Relaxed structures from a DFT study of MoBr adsorbed on Si-terminated Mo3Si(110)

They can include metastable forms and reference structures, such as a clean host or a free molecule. Learned potentials proposed many of the starting structures, and made any amorphous part.

A slab (BrMo49Si24), relaxed in rev-vdW-DF2 with the first 32 atoms held:
74
Lattice="11.9807 0 0 -3.9936 11.2955 0 0 0 22.5" pbc="T T F"
Si 5.99 0 6
Si 9.984 1.412 6
Si 1.997 2.824 6
Si 5.99 4.236 6
Si -1.997 5.648 6
Si 1.997 7.06 6
Si 5.99 8.472 6
Si -1.997 9.884 6
Mo 0.499 0.706 6.865
Mo 3.494 0.706 6.865
Mo -0.499 3.53 6.865
Mo 8.486 3.53 6.865
Mo 4.493 6.354 6.865
Mo 7.488 6.354 6.865
Mo 0.499 9.178 6.865
Mo 3.494 9.178 6.865
Mo 7.987 0.706 7.729
Mo 5.99 2.118 7.729
Mo 3.994 3.53 7.729
Mo 1.997 4.942 7.729
Mo 0 6.354 7.729
Mo -1.997 7.766 7.729
Mo 7.987 9.178 7.729
Mo 5.99 10.589 7.729
Mo 1.498 2.118 8.594
Mo 10.483 2.118 8.594
Mo 6.489 4.942 8.594
Mo 9.485 4.942 8.594
Mo 2.496 7.766 8.594
Mo 5.491 7.766 8.594
Mo -1.498 10.589 8.594
Mo 1.498 10.589 8.594
Si 11.971 0.012 9.443
Si 3.993 1.411 9.443
Si 7.993 2.823 9.423
Si -0.021 4.223 9.44
Si 3.99 5.653 9.423
Si 7.973 7.04 9.44
Si 0.014 8.466 9.443
Si 3.989 9.859 9.44
Mo 9.42 0.609 10.315
Mo 6.56 0.777 10.322
Mo 2.539 3.62 10.322
Mo 1.427 6.26 10.315
Mo -2.517 9.148 10.253
Mo 5.435 3.45 10.355
Mo -1.482 6.434 10.372
Mo 6.56 9.219 10.372
Mo 7.972 4.888 11.118
Mo 5.945 6.322 11.118
Mo 2.007 0.728 11.158
Mo 0.001 2.114 11.162
Mo 9.97 3.503 11.16
Mo 3.973 7.744 11.16
Mo 1.993 9.177 11.162
Mo 0.018 10.606 11.158
Mo 8.431 7.687 12.032
Mo 4.447 2.053 12.114
Mo 7.54 2.166 12.101
Mo 0.404 4.889 12.112
Mo 3.522 5.007 12.101
Mo -0.469 7.851 12.083
Mo 4.475 10.482 12.112
Mo 7.558 10.646 12.083
Si 6.057 0.056 12.696
Si 9.941 1.318 12.689
Si 2.027 2.905 12.696
Si 1.922 6.988 12.689
Si -2.034 9.831 12.68
Si 5.97 4.208 12.76
Si 9.909 5.676 12.787
Si 6.042 8.41 12.787
Mo 7.354 6.165 13.604
Br 7.401 6.232 16.033

A slab (BrMo49Si24), relaxed in rev-vdW-DF2 with the first 32 atoms held:
74
Lattice="11.9807 0 0 -3.9936 11.2955 0 0 0 22.5" pbc="T T F"
Si 5.99 0 6
Si 9.984 1.412 6
Si 1.997 2.824 6
Si 5.99 4.236 6
Si -1.997 5.648 6
Si 1.997 7.06 6
Si 5.99 8.472 6
Si -1.997 9.884 6
Mo 0.499 0.706 6.865
Mo 3.494 0.706 6.865
Mo -0.499 3.53 6.865
Mo 8.486 3.53 6.865
Mo 4.493 6.354 6.865
Mo 7.488 6.354 6.865
Mo 0.499 9.178 6.865
Mo 3.494 9.178 6.865
Mo 7.987 0.706 7.729
Mo 5.99 2.118 7.729
Mo 3.994 3.53 7.729
Mo 1.997 4.942 7.729
Mo 0 6.354 7.729
Mo -1.997 7.766 7.729
Mo 7.987 9.178 7.729
Mo 5.99 10.589 7.729
Mo 1.498 2.118 8.594
Mo 10.483 2.118 8.594
Mo 6.489 4.942 8.594
Mo 9.485 4.942 8.594
Mo 2.496 7.766 8.594
Mo 5.491 7.766 8.594
Mo -1.498 10.589 8.594
Mo 1.498 10.589 8.594
Si 0.005 0.024 9.44
Si 3.979 1.418 9.443
Si 8.001 2.843 9.44
Si 0.004 4.231 9.423
Si 4.015 5.66 9.44
Si 7.981 7.061 9.423
Si 0 8.472 9.443
Si 4.004 9.872 9.443
Mo 6.51 0.735 10.252
Mo 2.566 3.624 10.315
Mo 1.455 6.264 10.323
Mo -2.566 9.107 10.323
Mo 6.554 9.275 10.314
Mo 9.415 0.664 10.372
Mo 5.476 3.45 10.372
Mo -1.44 6.434 10.355
Mo 10.031 3.562 11.118
Mo 8.003 4.996 11.118
Mo 2 0.707 11.161
Mo 0.021 2.14 11.161
Mo 6.004 6.381 11.161
Mo 3.993 7.769 11.162
Mo 1.986 9.155 11.158
Mo -0.018 10.573 11.158
Mo 7.544 2.197 12.033
Mo 4.462 2.033 12.083
Mo 0.472 4.877 12.101
Mo 3.59 4.995 12.112
Mo 8.434 7.718 12.101
Mo -0.453 7.831 12.115
Mo 4.422 10.532 12.082
Mo 7.506 10.697 12.112
Si 6.028 0.054 12.679
Si 2.071 2.896 12.69
Si 1.966 6.979 12.696
Si 6.033 8.566 12.689
Si -2.063 9.828 12.696
Si 9.934 1.473 12.786
Si 6.064 4.209 12.785
Si -1.978 5.676 12.759
Mo 8.619 3.719 13.604
Br 8.574 3.651 16.032

A slab (BrMo49Si24), relaxed in rev-vdW-DF2 with the first 32 atoms held:
74
Lattice="11.9807 0 0 -3.9936 11.2955 0 0 0 22.5" pbc="T T F"
Si 5.99 0 6
Si 9.984 1.412 6
Si 1.997 2.824 6
Si 5.99 4.236 6
Si -1.997 5.648 6
Si 1.997 7.06 6
Si 5.99 8.472 6
Si -1.997 9.884 6
Mo 0.499 0.706 6.865
Mo 3.494 0.706 6.865
Mo -0.499 3.53 6.865
Mo 8.486 3.53 6.865
Mo 4.493 6.354 6.865
Mo 7.488 6.354 6.865
Mo 0.499 9.178 6.865
Mo 3.494 9.178 6.865
Mo 7.987 0.706 7.729
Mo 5.99 2.118 7.729
Mo 3.994 3.53 7.729
Mo 1.997 4.942 7.729
Mo 0 6.354 7.729
Mo -1.997 7.766 7.729
Mo 7.987 9.178 7.729
Mo 5.99 10.589 7.729
Mo 1.498 2.118 8.594
Mo 10.483 2.118 8.594
Mo 6.489 4.942 8.594
Mo 9.485 4.942 8.594
Mo 2.496 7.766 8.594
Mo 5.491 7.766 8.594
Mo -1.498 10.589 8.594
Mo 1.498 10.589 8.594
Si 0.011 0.007 9.441
Si 3.988 1.383 9.445
Si 7.991 2.827 9.441
Si -0.004 4.231 9.439
Si 3.992 5.668 9.442
Si 7.98 7.046 9.433
Si 3.997 9.871 9.422
Si -0.009 8.477 9.45
Mo 9.427 0.617 10.318
Mo 6.546 0.766 10.348
Mo 5.43 3.444 10.309
Mo 2.552 3.609 10.304
Mo -1.445 6.436 10.31
Mo -2.526 9.07 10.323
Mo 6.555 9.265 10.319
Mo 1.413 6.31 10.36
Mo 1.998 9.164 11.081
Mo 2.002 0.712 11.157
Mo -0.007 2.109 11.156
Mo 9.98 3.522 11.156
Mo 7.988 4.941 11.154
Mo 5.993 6.349 11.153
Mo 4.021 7.785 11.16
Mo -0.005 10.576 11.199
Mo 4.447 2.063 12.096
Mo 7.558 2.221 12.089
Mo 0.43 4.855 12.072
Mo 3.547 4.986 12.087
Mo 8.434 7.682 12.091
Mo 4.442 10.508 12.115
Mo 7.515 10.651 12.117
Mo -0.406 7.928 12.291
Si 9.929 1.341 12.694
Si 2.04 2.888 12.684
Si 5.947 4.17 12.687
Si -1.939 5.72 12.689
Si 6.038 8.53 12.698
Si -2.114 9.848 12.68
Si 6.058 0.141 12.775
Si 2.06 6.934 12.779
Mo 1.478 9.174 13.587
Br -0.316 8.145 15.052

A slab (BrMo49Si24), relaxed in rev-vdW-DF2 with the first 32 atoms held:
74
Lattice="11.9807 0 0 -3.9936 11.2955 0 0 0 22.5" pbc="T T F"
Si 5.99 0 6
Si 9.984 1.412 6
Si 1.997 2.824 6
Si 5.99 4.236 6
Si -1.997 5.648 6
Si 1.997 7.06 6
Si 5.99 8.472 6
Si -1.997 9.884 6
Mo 0.499 0.706 6.865
Mo 3.494 0.706 6.865
Mo -0.499 3.53 6.865
Mo 8.486 3.53 6.865
Mo 4.493 6.354 6.865
Mo 7.488 6.354 6.865
Mo 0.499 9.178 6.865
Mo 3.494 9.178 6.865
Mo 7.987 0.706 7.729
Mo 5.99 2.118 7.729
Mo 3.994 3.53 7.729
Mo 1.997 4.942 7.729
Mo 0 6.354 7.729
Mo -1.997 7.766 7.729
Mo 7.987 9.178 7.729
Mo 5.99 10.589 7.729
Mo 1.498 2.118 8.594
Mo 10.483 2.118 8.594
Mo 6.489 4.942 8.594
Mo 9.485 4.942 8.594
Mo 2.496 7.766 8.594
Mo 5.491 7.766 8.594
Mo -1.498 10.589 8.594
Mo 1.498 10.589 8.594
Si 3.972 1.399 9.44
Si 7.984 2.829 9.423
Si -0.013 4.216 9.44
Si 4.008 5.642 9.443
Si 7.982 7.035 9.44
Si -0.01 8.483 9.443
Si 3.993 9.883 9.443
Si -3.988 11.294 9.423
Mo 6.533 0.796 10.323
Mo 5.421 3.436 10.314
Mo 1.477 6.324 10.252
Mo -2.561 9.08 10.315
Mo 6.56 9.248 10.323
Mo 9.428 0.625 10.355
Mo 2.512 3.609 10.373
Mo -1.428 6.395 10.372
Mo -0.015 2.063 11.118
Mo 9.939 3.497 11.118
Mo 1.983 0.679 11.161
Mo 7.967 4.919 11.161
Mo 5.987 6.353 11.161
Mo 4.011 7.783 11.158
Mo 2.007 9.2 11.158
Mo 0 10.586 11.161
Mo 0.443 4.863 12.032
Mo 4.397 2.066 12.112
Mo 7.515 2.183 12.101
Mo 3.525 5.027 12.082
Mo 8.468 7.658 12.112
Mo -0.429 7.823 12.083
Mo 4.447 10.525 12.115
Mo 7.54 10.637 12.101
Si 6.021 0.081 12.696
Si 5.916 4.164 12.689
Si 1.959 7.007 12.679
Si 6.056 8.527 12.696
Si -2.04 9.789 12.69
Si 9.964 1.385 12.759
Si 1.922 2.851 12.787
Si -1.947 5.587 12.786
Mo -0.635 3.343 13.603
Br -0.597 3.411 16.032
